Relaxed structures from a DFT study of W on Pt's site in free-standing monolayer 1T-PtSe2

They can include metastable forms and reference structures, such as a clean host or a free molecule. Learned potentials proposed many of the starting structures, and made any amorphous part.

A slab (Pt24Se50W, charge +2), relaxed in r2SCAN+rVV10:
75
Lattice="18.4222 0 0 -9.2111 15.9541 0 0 0 19" pbc="T T F"
Se 9.267 13.743 7.866
Se 1.776 1.039 8.103
Se -0.001 4.233 8.15
Se 16.686 0.938 8.212
Se 5.428 1.027 8.202
Se 9.19 1.044 8.173
Se 12.935 1.036 8.192
Se 7.351 4.246 8.166
Se 11.067 4.241 8.17
Se 14.781 4.213 8.185
Se 3.676 4.262 8.152
Se -1.829 7.437 8.176
Se 1.846 7.45 8.175
Se 5.523 7.474 8.185
Se 9.217 7.459 8.162
Se 12.913 7.451 8.179
Se -3.678 10.644 8.182
Se 0.006 10.632 8.186
Se 3.695 10.65 8.176
Se 7.386 10.691 8.169
Se 11.061 10.696 8.183
Se -5.534 13.83 8.16
Se -1.862 13.807 8.183
Se 1.855 13.813 8.184
Se 5.553 13.854 8.161
Pt 11.056 -0.001 9.492
Pt -1.793 3.111 9.494
Pt 1.836 3.165 9.455
Pt 5.507 3.179 9.486
Pt 9.207 3.184 9.486
Pt 12.912 3.175 9.499
Pt -3.668 6.355 9.494
Pt 0.007 6.362 9.489
Pt 3.686 6.38 9.497
Pt 7.371 6.383 9.488
Pt 11.061 6.375 9.489
Pt -5.531 9.581 9.498
Pt -1.839 9.564 9.501
Pt 1.852 9.575 9.502
Pt 5.552 9.607 9.501
Pt 9.222 9.586 9.485
Pt -7.405 12.826 9.499
Pt -3.7 12.763 9.512
Pt 0 12.764 9.502
Pt 3.707 12.776 9.505
Pt 7.433 12.83 9.472
W -8.96 15.533 9.497
Pt -5.618 15.933 9.527
Pt 5.558 15.946 9.534
Pt -1.883 15.951 9.492
Se 0.058 1.978 10.779
Se 3.65 2.124 10.832
Se 7.354 2.127 10.814
Se 11.051 2.128 10.813
Se 14.761 2.119 10.837
Se -1.826 5.262 10.802
Se 1.847 5.273 10.796
Se 5.535 5.301 10.806
Se 9.214 5.311 10.804
Se 12.9 5.303 10.812
Se -3.695 8.497 10.811
Se 0.007 8.492 10.819
Se 3.713 8.518 10.816
Se 7.397 8.515 10.81
Se 11.046 8.505 10.813
Se -5.58 11.723 10.815
Se -1.854 11.702 10.83
Se 1.859 11.712 10.823
Se 9.214 11.708 10.839
Se 5.606 11.766 10.792
Se -3.738 14.908 10.826
Se -0.021 14.91 10.805
Se 3.685 14.905 10.837
Se 7.427 14.939 10.89
Se -7.321 14.799 11.134

A slab (Pt24Se50W, charge +2, net moment 2 μB), relaxed in r2SCAN+rVV10:
75
Lattice="18.4222 0 0 -9.2111 15.9541 0 0 0 19" pbc="T T F"
Se 1.886 1.096 7.917
Se 9.205 13.772 7.916
Se 0.007 4.241 8.028
Se 3.697 4.274 8.033
Se 7.358 10.614 8.033
Se 5.541 13.827 8.029
Se 5.45 1.033 8.095
Se 9.21 1.049 8.076
Se 12.968 1.036 8.092
Se 16.772 0.952 8.121
Se 7.388 4.236 8.063
Se 11.105 4.225 8.094
Se 14.798 4.205 8.091
Se -1.843 7.446 8.058
Se 5.533 7.441 8.061
Se 9.236 7.438 8.062
Se 1.842 7.45 8.06
Se 12.906 7.454 8.076
Se -0.008 10.641 8.071
Se 3.68 10.633 8.06
Se -3.693 10.661 8.078
Se 11.041 10.718 8.095
Se -5.548 13.839 8.082
Se -1.868 13.822 8.079
Se 1.842 13.827 8.058
Pt 1.853 3.192 9.335
Pt 7.373 12.752 9.336
Pt 3.603 0.001 9.43
Pt 7.342 0.006 9.394
Pt 11.077 0 9.393
Pt -1.772 3.115 9.401
Pt 5.524 3.192 9.375
Pt 9.232 3.18 9.403
Pt 12.951 3.159 9.433
Pt -3.673 6.361 9.392
Pt -0.008 6.366 9.371
Pt 3.682 6.385 9.383
Pt 7.38 6.374 9.383
Pt 11.072 6.369 9.403
Pt -1.855 9.573 9.391
Pt 1.835 9.576 9.391
Pt 5.523 9.572 9.383
Pt 9.208 9.574 9.375
Pt 12.877 9.592 9.394
Pt -7.411 12.833 9.43
Pt -3.705 12.775 9.417
Pt -0.007 12.773 9.392
Pt 3.694 12.776 9.371
W -8.766 15.696 9.443
Pt 5.627 15.931 9.401
Se 0.083 2.037 10.703
Se 7.363 2.137 10.717
Se 11.073 2.12 10.734
Se 3.666 2.159 10.718
Se -1.836 5.277 10.704
Se 1.833 5.295 10.693
Se 5.531 5.312 10.697
Se 9.22 5.312 10.718
Se 12.911 5.304 10.734
Se -3.709 8.505 10.704
Se -0.014 8.495 10.708
Se 3.68 8.511 10.717
Se 7.376 8.507 10.697
Se 11.041 8.509 10.716
Se -5.575 11.719 10.729
Se -1.856 11.707 10.727
Se 1.846 11.717 10.709
Se 5.542 11.718 10.693
Se 9.174 11.699 10.718
Se -3.725 14.922 10.73
Se -0.009 14.913 10.705
Se 3.724 14.904 10.705
Se 7.488 14.862 10.703
Se 14.802 2.089 10.751
Se -7.231 14.811 11.084

A slab (Pt24Se50W, net moment 2 μB), relaxed in r2SCAN+rVV10:
75
Lattice="18.4222 0 0 -9.2111 15.9541 0 0 0 19" pbc="T T F"
Se 9.109 13.727 7.986
Se 1.936 1.037 8.13
Se 7.337 10.595 8.146
Se 16.639 1.013 8.197
Se 5.556 1.065 8.177
Se 9.234 1.066 8.167
Se 12.924 1.056 8.177
Se 0.011 4.224 8.179
Se 3.69 4.242 8.18
Se 14.759 4.248 8.184
Se 7.389 4.256 8.168
Se 11.078 4.262 8.178
Se -1.843 7.44 8.177
Se 1.838 7.426 8.182
Se 5.519 7.426 8.174
Se 9.221 7.456 8.169
Se 12.896 7.479 8.186
Se -0.01 10.627 8.183
Se 3.667 10.615 8.181
Se -3.697 10.658 8.178
Se 11.028 10.73 8.194
Se -1.846 13.822 8.189
Se 1.838 13.814 8.181
Se 5.495 13.811 8.162
Se -5.527 13.868 8.188
Pt 3.743 0.016 9.541
Pt 7.396 0.003 9.501
Pt -1.819 3.151 9.501
Pt 1.853 3.156 9.496
Pt 5.548 3.193 9.496
Pt 9.233 3.194 9.494
Pt 12.917 3.183 9.502
Pt -3.685 6.381 9.501
Pt -0.004 6.359 9.499
Pt 3.68 6.362 9.506
Pt 7.378 6.382 9.493
Pt 11.062 6.393 9.501
Pt 5.51 9.55 9.499
Pt -5.554 9.619 9.5
Pt -1.856 9.571 9.5
Pt 1.828 9.555 9.507
Pt 9.202 9.589 9.486
Pt 3.672 12.746 9.504
Pt 7.326 12.72 9.46
Pt -3.695 12.779 9.514
Pt -0.005 12.756 9.508
Pt -7.432 12.873 9.5
W -9.056 15.688 9.499
Pt 1.862 15.948 9.495
Pt 5.552 15.927 9.505
Se 0.015 2.05 10.805
Se 3.714 2.146 10.839
Se 7.396 2.131 10.82
Se 11.072 2.121 10.819
Se 14.759 2.102 10.823
Se -1.848 5.297 10.817
Se 1.835 5.291 10.824
Se 5.54 5.315 10.82
Se 9.224 5.321 10.818
Se 12.9 5.316 10.824
Se -3.714 8.526 10.814
Se -0.02 8.492 10.823
Se 3.671 8.491 10.834
Se 7.375 8.509 10.811
Se 11.041 8.531 10.822
Se -1.857 11.697 10.831
Se 1.83 11.684 10.833
Se 5.51 11.675 10.824
Se 9.176 11.72 10.812
Se -5.595 11.769 10.806
Se 0.02 14.887 10.826
Se 3.692 14.879 10.821
Se 7.347 14.796 10.87
Se -3.634 14.897 10.855
Se -7.233 14.928 11.014

A slab (Pt24Se50W, net moment 2 μB), relaxed in r2SCAN+rVV10:
75
Lattice="18.4222 0 0 -9.2111 15.9541 0 0 0 19" pbc="T T F"
Se 16.553 1.202 7.984
Se 14.729 4.3 8.148
Se 9.148 13.762 8.131
Se 1.777 1.039 8.198
Se 5.52 1.048 8.186
Se 9.251 1.045 8.191
Se 12.999 1.037 8.198
Se 3.675 4.234 8.18
Se 7.374 4.227 8.181
Se 11.068 4.238 8.172
Se 0.012 4.289 8.163
Se 5.527 7.424 8.17
Se 9.213 7.425 8.168
Se -1.841 7.47 8.181
Se 1.843 7.456 8.184
Se 12.893 7.46 8.173
Se -3.689 10.649 8.18
Se 0.007 10.649 8.185
Se 3.691 10.641 8.193
Se 7.364 10.609 8.178
Se 11.048 10.638 8.177
Se -5.551 13.834 8.177
Se -1.836 13.83 8.178
Se 1.878 13.826 8.184
Se 5.571 13.806 8.192
Pt 3.646 0 9.501
Pt 7.378 -0.001 9.504
Pt 11.118 -0.001 9.506
Pt 14.876 -0.001 9.502
W 18.122 0.003 9.5
Pt -1.847 3.248 9.461
Pt 1.817 3.182 9.507
Pt 5.519 3.175 9.505
Pt 9.227 3.177 9.505
Pt 12.925 3.189 9.49
Pt -3.685 6.406 9.499
Pt 0.001 6.4 9.506
Pt 3.68 6.367 9.498
Pt 7.371 6.36 9.496
Pt 11.06 6.373 9.493
Pt 5.525 9.546 9.504
Pt -5.532 9.586 9.502
Pt -1.842 9.593 9.506
Pt 1.848 9.58 9.511
Pt 9.212 9.552 9.495
Pt 7.363 12.704 9.542
Pt -3.694 12.778 9.497
Pt 0.014 12.776 9.503
Pt 3.713 12.763 9.519
Pt 11.025 12.773 9.494
Se 3.662 2.121 10.824
Se 7.375 2.123 10.827
Se 11.089 2.127 10.826
Se 14.786 2.146 10.814
Se -1.846 5.343 10.825
Se 1.838 5.317 10.824
Se 5.523 5.305 10.822
Se 9.218 5.305 10.82
Se 12.903 5.312 10.812
Se -3.685 8.53 10.832
Se 0 8.527 10.834
Se 3.682 8.492 10.83
Se 7.37 8.483 10.821
Se 11.055 8.498 10.818
Se -5.539 11.72 10.82
Se -1.84 11.724 10.823
Se 1.856 11.713 10.836
Se 9.223 11.664 10.838
Se -7.436 14.916 10.803
Se -3.693 14.904 10.817
Se 0.038 14.907 10.818
Se 3.79 14.915 10.811
Se -0.059 2.194 10.873
Se 5.518 11.651 10.858
Se 7.346 14.752 11.016

A slab (Pt24Se50W), relaxed in r2SCAN+rVV10:
75
Lattice="18.4222 0 0 -9.2111 15.9541 0 0 0 19" pbc="T T F"
Se 16.448 1.14 7.949
Se 9.217 1.049 8.338
Se 12.93 1.04 8.307
Se 1.75 1.106 8.347
Se 5.495 1.06 8.337
Se 7.384 4.242 8.318
Se 11.066 4.247 8.312
Se 14.776 4.237 8.308
Se 0.027 4.261 8.293
Se 3.729 4.286 8.283
Se 5.54 7.437 8.294
Se 9.23 7.439 8.318
Se 12.912 7.447 8.338
Se -1.846 7.451 8.313
Se 1.832 7.456 8.319
Se -0.02 10.648 8.318
Se 3.67 10.64 8.318
Se 7.364 10.581 8.283
Se -3.707 10.653 8.322
Se 11.041 10.665 8.337
Se -1.868 13.838 8.322
Se 1.835 13.827 8.313
Se 5.534 13.801 8.292
Se -5.584 13.86 8.325
Se 9.128 13.886 8.347
Pt 3.604 0.027 9.647
W 17.982 0.255 9.595
Pt -1.802 3.127 9.586
Pt 5.522 3.195 9.644
Pt 9.224 3.184 9.648
Pt 12.92 3.177 9.628
Pt -3.668 6.362 9.642
Pt 0.002 6.38 9.636
Pt 3.693 6.398 9.627
Pt 7.378 6.377 9.631
Pt 11.066 6.375 9.648
Pt -1.86 9.582 9.639
Pt 1.829 9.58 9.64
Pt 5.517 9.557 9.627
Pt 9.205 9.575 9.643
Pt -3.724 12.787 9.638
Pt -0.017 12.774 9.639
Pt 3.687 12.762 9.635
Pt 10.99 12.82 9.647
Pt 1.868 15.95 9.641
Pt 5.602 15.952 9.586
Pt 7.347 0.006 9.652
Pt 1.86 3.231 9.654
Pt 12.88 9.589 9.652
Pt 7.343 12.728 9.653
Se 14.787 2.099 10.947
Se -1.818 5.236 10.924
Se 3.768 14.911 10.924
Se -7.535 14.987 10.912
Se 3.68 2.145 10.976
Se 7.369 2.134 10.972
Se 11.084 2.126 10.964
Se 5.528 5.329 10.952
Se 9.219 5.314 10.962
Se 12.912 5.293 10.964
Se 1.861 5.351 10.963
Se -3.69 8.497 10.963
Se -0.016 8.51 10.962
Se 3.672 8.516 10.964
Se 7.36 8.503 10.952
Se 11.047 8.506 10.972
Se -5.573 11.733 10.957
Se -1.87 11.716 10.958
Se 1.834 11.713 10.961
Se 5.508 11.667 10.962
Se 9.194 11.695 10.976
Se -3.736 14.915 10.958
Se 0.008 14.902 10.963
Se 0.039 2.18 11.051
Se 7.343 14.831 11.05

A slab (Pt24Se50W, net moment 2 μB), relaxed in r2SCAN+rVV10:
75
Lattice="18.4222 0 0 -9.2111 15.9541 0 0 0 19" pbc="T T F"
Se 1.878 1.196 7.985
Se 3.704 4.297 8.147
Se 9.282 13.754 8.13
Se 5.433 1.033 8.195
Se 9.182 1.041 8.189
Se 12.911 1.043 8.186
Se 16.654 1.032 8.198
Se 7.364 4.235 8.171
Se 11.058 4.223 8.181
Se 14.758 4.228 8.181
Se -0.002 4.284 8.163
Se 9.219 7.421 8.171
Se 12.904 7.418 8.171
Se -1.834 7.45 8.184
Se 1.851 7.465 8.183
Se 5.539 7.456 8.176
Se -3.682 10.636 8.192
Se 0.003 10.643 8.185
Se 3.699 10.643 8.183
Se 7.383 10.631 8.18
Se 11.067 10.604 8.179
Se -5.562 13.801 8.19
Se -1.868 13.821 8.181
Se 1.846 13.825 8.178
Se 5.559 13.827 8.179
Pt -1.806 3.176 9.507
Pt 1.858 3.244 9.46
Pt 5.508 3.185 9.487
Pt 9.205 3.172 9.504
Pt 12.913 3.17 9.506
Pt -3.67 6.362 9.499
Pt 0.008 6.395 9.507
Pt 3.695 6.402 9.501
Pt 7.373 6.368 9.495
Pt 11.062 6.355 9.498
Pt 9.219 9.548 9.498
Pt 12.906 9.541 9.504
Pt -1.838 9.575 9.511
Pt 1.85 9.588 9.508
Pt 5.541 9.581 9.506
Pt 11.069 12.699 9.542
Pt -3.703 12.758 9.516
Pt -0.006 12.771 9.502
Pt 3.702 12.773 9.499
Pt 7.405 12.767 9.496
W -8.902 15.948 9.499
Pt -5.654 15.948 9.501
Pt -1.897 15.948 9.502
Pt 1.842 15.949 9.503
Pt 5.573 15.949 9.501
Se 3.648 2.141 10.812
Se 7.343 2.121 10.824
Se 11.057 2.118 10.827
Se 14.771 2.115 10.825
Se -1.828 5.311 10.824
Se 1.856 5.338 10.825
Se 5.529 5.307 10.813
Se 9.214 5.3 10.821
Se 12.91 5.299 10.823
Se -3.672 8.487 10.83
Se 0.008 8.522 10.835
Se 3.693 8.524 10.835
Se 7.377 8.493 10.822
Se 11.062 8.478 10.823
Se -1.847 11.709 10.834
Se 1.848 11.72 10.825
Se 5.547 11.715 10.824
Se 9.209 11.66 10.84
Se -3.78 14.91 10.808
Se -0.03 14.902 10.816
Se 3.701 14.9 10.818
Se 7.444 14.91 10.804
Se 0.071 2.187 10.871
Se -5.508 11.647 10.857
Se -7.334 14.748 11.015

A slab (Pt24Se50W, net moment 4 μB), relaxed in r2SCAN+rVV10:
75
Lattice="18.4222 0 0 -9.2111 15.9541 0 0 0 19" pbc="T T F"
Se 1.887 1.121 8.114
Se 16.529 1.105 8.089
Se 9.194 13.76 8.125
Se 5.512 1.062 8.184
Se 9.21 1.058 8.178
Se 12.902 1.057 8.165
Se 7.375 4.246 8.175
Se 11.059 4.247 8.174
Se 0.011 4.275 8.159
Se 3.699 4.271 8.166
Se 14.738 4.262 8.159
Se 5.534 7.441 8.172
Se 9.217 7.436 8.175
Se 12.895 7.447 8.175
Se -1.843 7.456 8.174
Se 1.844 7.456 8.178
Se -3.696 10.648 8.183
Se -0.006 10.644 8.178
Se 3.684 10.635 8.18
Se 7.366 10.617 8.176
Se 11.046 10.639 8.188
Se -5.556 13.836 8.193
Se -1.859 13.831 8.182
Se 1.843 13.826 8.176
Se 5.534 13.811 8.17
W 0 0.001 9.496
Pt 3.654 0.01 9.519
Pt 7.358 0.002 9.505
Pt -1.824 3.19 9.473
Pt 1.851 3.218 9.492
Pt 5.523 3.192 9.499
Pt 9.217 3.184 9.502
Pt 12.914 3.181 9.489
Pt -3.679 6.38 9.496
Pt 0.002 6.391 9.499
Pt 3.687 6.389 9.5
Pt 7.373 6.374 9.497
Pt 11.06 6.373 9.5
Pt -1.849 9.581 9.502
Pt 1.838 9.58 9.505
Pt 5.524 9.564 9.503
Pt 9.209 9.563 9.504
Pt 12.89 9.574 9.507
Pt 7.36 12.736 9.51
Pt -3.703 12.772 9.514
Pt -0.006 12.77 9.501
Pt 3.688 12.762 9.504
Pt 11.035 12.764 9.529
Pt 5.558 15.944 9.482
Pt 1.853 15.952 9.498
Se 3.677 2.143 10.832
Se 7.368 2.129 10.827
Se 11.07 2.123 10.821
Se 14.767 2.117 10.809
Se -1.835 5.315 10.815
Se 1.844 5.337 10.826
Se 5.527 5.318 10.822
Se 9.217 5.31 10.825
Se 12.907 5.306 10.819
Se -3.684 8.507 10.827
Se -0.006 8.518 10.827
Se 3.678 8.512 10.83
Se 7.367 8.497 10.824
Se 11.054 8.499 10.828
Se -5.527 11.692 10.844
Se -1.848 11.707 10.829
Se 1.836 11.708 10.828
Se 5.512 11.682 10.836
Se 9.2 11.679 10.843
Se -3.691 14.896 10.838
Se 0.002 14.896 10.826
Se 3.699 14.891 10.819
Se 0.017 2.193 10.875
Se 7.326 14.833 10.886
Se -7.32 14.85 10.911

A slab (Pt24Se50W, charge +1, net moment 1 μB), relaxed in r2SCAN+rVV10:
75
Lattice="18.4222 0 0 -9.2111 15.9541 0 0 0 19" pbc="T T F"
Se 1.869 1.1 7.924
Se 9.194 13.786 7.925
Se 7.371 4.24 8.04
Se 0.009 4.251 8.036
Se 3.692 4.27 8.031
Se 5.525 7.447 8.049
Se 9.225 7.451 8.04
Se 7.359 10.622 8.031
Se 5.535 13.821 8.036
Se 5.442 1.031 8.084
Se 9.201 1.047 8.051
Se 12.948 1.038 8.064
Se 16.74 0.971 8.115
Se 11.08 4.239 8.051
Se 14.787 4.222 8.064
Se -1.833 7.449 8.053
Se 1.845 7.45 8.057
Se 12.905 7.462 8.052
Se -0.004 10.638 8.064
Se 3.682 10.631 8.057
Se -3.69 10.661 8.065
Se 11.039 10.725 8.085
Se -5.556 13.843 8.071
Se -1.867 13.819 8.064
Se 1.844 13.817 8.053
Pt 1.855 3.195 9.342
Pt 7.372 12.75 9.342
Pt 3.599 0.002 9.422
Pt 7.342 0.002 9.376
Pt -1.786 3.138 9.382
Pt 5.522 3.187 9.365
Pt 9.223 3.182 9.367
Pt 12.93 3.171 9.378
Pt -3.672 6.368 9.367
Pt 0.004 6.376 9.374
Pt 3.687 6.382 9.376
Pt 7.378 6.377 9.36
Pt 11.066 6.375 9.367
Pt -1.849 9.575 9.381
Pt 1.84 9.574 9.385
Pt 5.528 9.57 9.376
Pt 9.212 9.578 9.366
Pt 12.881 9.594 9.376
Pt -3.707 12.776 9.399
Pt -0.006 12.768 9.38
Pt 3.692 12.763 9.373
Pt 11.009 12.835 9.423
Pt 5.6 15.932 9.382
Pt 1.86 15.95 9.367
W -8.792 15.713 9.458
Se 0.068 2.059 10.693
Se 7.37 2.132 10.694
Se 11.071 2.122 10.69
Se 14.783 2.101 10.702
Se 3.67 2.154 10.715
Se -1.834 5.292 10.688
Se 1.845 5.301 10.691
Se 5.541 5.307 10.682
Se 9.224 5.311 10.683
Se 12.908 5.305 10.69
Se -3.704 8.506 10.685
Se -0.008 8.504 10.702
Se 3.688 8.507 10.706
Se 7.385 8.501 10.682
Se 11.05 8.505 10.695
Se -5.572 11.72 10.714
Se -1.858 11.709 10.711
Se 1.842 11.71 10.702
Se 5.543 11.706 10.691
Se 9.181 11.698 10.716
Se -3.726 14.92 10.713
Se -0.008 14.909 10.685
Se 3.711 14.897 10.688
Se 7.462 14.867 10.692
Se -7.237 14.814 11.076

A slab (Pt24Se50W, charge -1, net moment 3 μB), relaxed in r2SCAN+rVV10:
75
Lattice="18.4222 0 0 -9.2111 15.9541 0 0 0 19" pbc="T T F"
Se 1.901 1.098 8.125
Se 16.521 1.098 8.124
Se 9.211 13.759 8.124
Se 5.538 1.069 8.175
Se 9.211 1.069 8.175
Se 12.885 1.068 8.173
Se 0 4.258 8.181
Se 3.694 4.261 8.175
Se 7.373 4.256 8.178
Se 11.049 4.257 8.177
Se 14.729 4.262 8.174
Se -1.844 7.444 8.177
Se 1.844 7.444 8.177
Se 5.532 7.442 8.175
Se 9.211 7.441 8.178
Se 12.89 7.442 8.175
Se -3.687 10.635 8.177
Se 0 10.636 8.174
Se 3.686 10.635 8.176
Se 7.368 10.624 8.174
Se 11.055 10.624 8.175
Se -5.524 13.826 8.181
Se -1.843 13.829 8.177
Se 1.842 13.829 8.176
Se 5.524 13.825 8.179
W 0 0 9.493
Pt 3.695 0 9.502
Pt 7.371 0 9.502
Pt 11.052 0 9.502
Pt 14.727 0 9.5
Pt -1.848 3.201 9.501
Pt 1.848 3.201 9.502
Pt 5.526 3.191 9.501
Pt 9.211 3.191 9.505
Pt 12.896 3.191 9.5
Pt -3.685 6.383 9.502
Pt 0 6.382 9.503
Pt 3.685 6.383 9.502
Pt 7.369 6.381 9.505
Pt 11.053 6.381 9.504
Pt -5.526 9.571 9.502
Pt -1.842 9.573 9.5
Pt 1.842 9.573 9.5
Pt 5.526 9.571 9.502
Pt 9.211 9.572 9.501
Pt -7.364 12.754 9.501
Pt -3.685 12.763 9.503
Pt 0 12.763 9.5
Pt 3.684 12.763 9.502
Pt 7.363 12.754 9.501
Se 3.686 2.128 10.823
Se 7.369 2.125 10.827
Se 11.054 2.125 10.826
Se 14.736 2.128 10.821
Se -1.843 5.331 10.83
Se 1.843 5.331 10.831
Se 5.524 5.319 10.827
Se 9.211 5.318 10.83
Se 12.898 5.319 10.826
Se -3.679 8.512 10.829
Se 0 8.514 10.826
Se 3.679 8.512 10.83
Se 7.367 8.51 10.827
Se 11.055 8.51 10.827
Se -5.517 11.693 10.83
Se -1.838 11.698 10.827
Se 1.839 11.698 10.826
Se 5.516 11.693 10.829
Se 9.211 11.697 10.822
Se -3.674 14.885 10.83
Se 0 14.885 10.829
Se 3.674 14.885 10.828
Se 0 2.192 10.875
Se -7.312 14.858 10.876
Se 7.313 14.858 10.875

A slab (Pt24Se50W, charge -1, net moment 1 μB), relaxed in r2SCAN+rVV10:
75
Lattice="18.4222 0 0 -9.2111 15.9541 0 0 0 19" pbc="T T F"
Se 1.889 1.085 8.131
Se 16.529 1.093 8.125
Se 9.216 13.775 8.13
Se 5.536 1.068 8.177
Se 9.211 1.069 8.176
Se 12.885 1.068 8.175
Se -0.005 4.257 8.178
Se 3.691 4.258 8.18
Se 7.37 4.257 8.179
Se 11.048 4.257 8.176
Se 14.729 4.261 8.175
Se -1.843 7.443 8.178
Se 1.844 7.443 8.179
Se 5.531 7.442 8.178
Se 9.21 7.442 8.179
Se 12.891 7.442 8.175
Se -3.685 10.634 8.177
Se 0 10.636 8.176
Se 3.687 10.636 8.178
Se 7.369 10.628 8.178
Se 11.055 10.626 8.176
Se -5.522 13.824 8.178
Se -1.841 13.829 8.177
Se 1.843 13.829 8.178
Se 5.521 13.83 8.177
Pt 7.371 0 9.503
Pt 11.052 0 9.502
Pt 14.728 0.003 9.501
Pt 1.846 3.198 9.505
Pt 5.524 3.189 9.503
Pt 9.211 3.191 9.504
Pt 12.894 3.191 9.5
Pt 16.573 3.198 9.502
Pt -3.685 6.383 9.502
Pt 0 6.379 9.504
Pt 3.685 6.382 9.505
Pt 7.369 6.382 9.506
Pt 11.053 6.382 9.504
Pt -5.525 9.571 9.502
Pt -1.842 9.572 9.501
Pt 1.843 9.572 9.501
Pt 5.526 9.572 9.504
Pt 9.211 9.575 9.502
Pt -7.361 12.755 9.502
Pt -3.682 12.762 9.504
Pt 0 12.763 9.501
Pt 3.686 12.764 9.504
Pt 7.365 12.756 9.504
W -9.207 15.952 9.487
Pt -5.515 15.951 9.502
Se 3.69 2.122 10.829
Se 7.369 2.125 10.828
Se 11.053 2.125 10.827
Se 14.734 2.129 10.825
Se -1.843 5.328 10.83
Se 1.841 5.331 10.833
Se 5.524 5.318 10.829
Se 9.212 5.318 10.83
Se 12.897 5.319 10.827
Se -3.68 8.511 10.829
Se 0.001 8.512 10.828
Se 3.68 8.512 10.83
Se 7.368 8.511 10.829
Se 11.055 8.51 10.827
Se -5.516 11.692 10.829
Se -1.836 11.696 10.829
Se 1.84 11.697 10.828
Se 5.516 11.694 10.831
Se 9.218 11.698 10.828
Se -3.673 14.884 10.83
Se 0 14.885 10.829
Se 3.675 14.886 10.829
Se -0.005 2.174 10.871
Se -7.318 14.861 10.875
Se 7.325 14.871 10.87

A slab (Pt24Se50W, charge -1, net moment 3 μB), relaxed in HSE06:
75
Lattice="18.4601 0 0 -9.23 15.9869 0 0 0 19" pbc="T T F"
Se 1.916 1.106 8.145
Se 16.545 1.106 8.145
Se 9.23 13.775 8.145
Se 5.551 1.072 8.192
Se 9.23 1.073 8.193
Se 12.909 1.072 8.192
Se 0 4.266 8.203
Se 3.704 4.271 8.192
Se 7.389 4.266 8.199
Se 11.071 4.266 8.199
Se 14.756 4.272 8.192
Se -1.849 7.459 8.194
Se 1.849 7.459 8.194
Se 5.545 7.457 8.193
Se 9.23 7.455 8.199
Se 12.916 7.457 8.193
Se 7.383 10.643 8.193
Se 11.077 10.643 8.193
Se -3.695 10.656 8.194
Se 0 10.658 8.189
Se 3.695 10.656 8.194
Se -5.536 13.854 8.203
Se -1.846 13.859 8.194
Se 1.846 13.858 8.194
Se 5.536 13.854 8.203
W 0 0 9.501
Pt 3.707 0 9.499
Pt 7.387 0 9.499
Pt 11.073 0 9.499
Pt 14.753 0 9.499
Pt -1.853 3.211 9.499
Pt 1.853 3.21 9.499
Pt 5.539 3.198 9.498
Pt 9.23 3.198 9.503
Pt 12.921 3.198 9.498
Pt -3.693 6.397 9.499
Pt 0 6.397 9.5
Pt 3.694 6.397 9.499
Pt 7.385 6.394 9.503
Pt 11.076 6.394 9.503
Pt -5.536 9.59 9.499
Pt -1.845 9.593 9.494
Pt 1.845 9.593 9.495
Pt 5.536 9.589 9.499
Pt 9.23 9.591 9.499
Pt -7.377 12.777 9.5
Pt -3.691 12.789 9.5
Pt 0 12.789 9.494
Pt 3.69 12.789 9.5
Pt 7.376 12.777 9.5
Se 3.694 2.133 10.796
Se 7.384 2.129 10.803
Se 11.076 2.128 10.803
Se 14.766 2.133 10.795
Se -1.847 5.345 10.806
Se 1.847 5.345 10.806
Se 5.536 5.331 10.803
Se 9.23 5.329 10.808
Se 12.925 5.331 10.803
Se -3.686 8.53 10.804
Se 0 8.533 10.799
Se 3.686 8.53 10.804
Se 7.381 8.528 10.803
Se 11.079 8.528 10.803
Se -5.525 11.715 10.806
Se -1.841 11.721 10.799
Se 1.841 11.721 10.799
Se 5.525 11.715 10.806
Se 9.23 11.721 10.796
Se -3.678 14.914 10.806
Se 0 14.914 10.804
Se 3.678 14.914 10.806
Se 0 2.214 10.855
Se -7.313 14.88 10.855
Se 7.313 14.88 10.855

A slab (Pt24Se50W, charge -2, net moment 2 μB), relaxed in r2SCAN+rVV10:
75
Lattice="18.4222 0 0 -9.2111 15.9541 0 0 0 19" pbc="T T F"
Se 1.899 1.098 8.126
Se 16.522 1.097 8.128
Se 9.21 13.762 8.126
Se 5.536 1.076 8.176
Se 9.212 1.068 8.171
Se 12.886 1.076 8.178
Se -0.001 4.244 8.168
Se 3.699 4.259 8.175
Se 7.374 4.256 8.195
Se 11.052 4.255 8.195
Se 14.723 4.256 8.178
Se -1.843 7.444 8.161
Se 1.84 7.443 8.158
Se 5.534 7.441 8.172
Se 9.213 7.439 8.195
Se 12.893 7.441 8.171
Se -3.686 10.638 8.155
Se -0.002 10.637 8.161
Se 3.685 10.639 8.157
Se 7.372 10.621 8.174
Se 11.048 10.622 8.174
Se -5.536 13.832 8.162
Se -1.845 13.828 8.155
Se 1.842 13.829 8.16
Se 5.535 13.833 8.166
W -0.001 0 9.504
Pt 3.697 -0.001 9.498
Pt 7.373 -0.001 9.496
Pt 11.049 0.001 9.5
Pt 14.725 0 9.501
Pt -1.849 3.201 9.502
Pt 1.85 3.204 9.5
Pt 5.523 3.189 9.51
Pt 9.214 3.182 9.514
Pt 12.9 3.188 9.514
Pt -3.687 6.385 9.501
Pt 0.001 6.377 9.488
Pt 3.688 6.386 9.498
Pt 7.364 6.385 9.515
Pt 11.063 6.384 9.514
Pt -5.524 9.569 9.496
Pt -1.85 9.57 9.483
Pt 1.848 9.569 9.481
Pt 5.525 9.568 9.497
Pt 9.211 9.576 9.509
Pt 7.362 12.75 9.499
Pt -7.362 12.752 9.497
Pt -3.689 12.766 9.483
Pt -0.002 12.772 9.482
Pt 3.689 12.764 9.486
Se 3.677 2.121 10.832
Se 7.37 2.125 10.836
Se 11.057 2.126 10.842
Se 14.748 2.121 10.837
Se -1.836 5.332 10.822
Se 1.84 5.332 10.822
Se 5.527 5.315 10.838
Se 9.214 5.316 10.835
Se 12.898 5.315 10.843
Se -3.681 8.513 10.825
Se 0 8.514 10.801
Se 3.678 8.513 10.823
Se 7.371 8.511 10.838
Se 11.055 8.509 10.835
Se -5.511 11.697 10.819
Se -1.841 11.7 10.801
Se 1.838 11.698 10.8
Se 5.513 11.695 10.82
Se 9.212 11.709 10.831
Se -3.675 14.878 10.819
Se -0.001 14.885 10.826
Se 3.676 14.878 10.821
Se 0.002 2.193 10.874
Se -7.312 14.857 10.872
Se 7.312 14.856 10.874
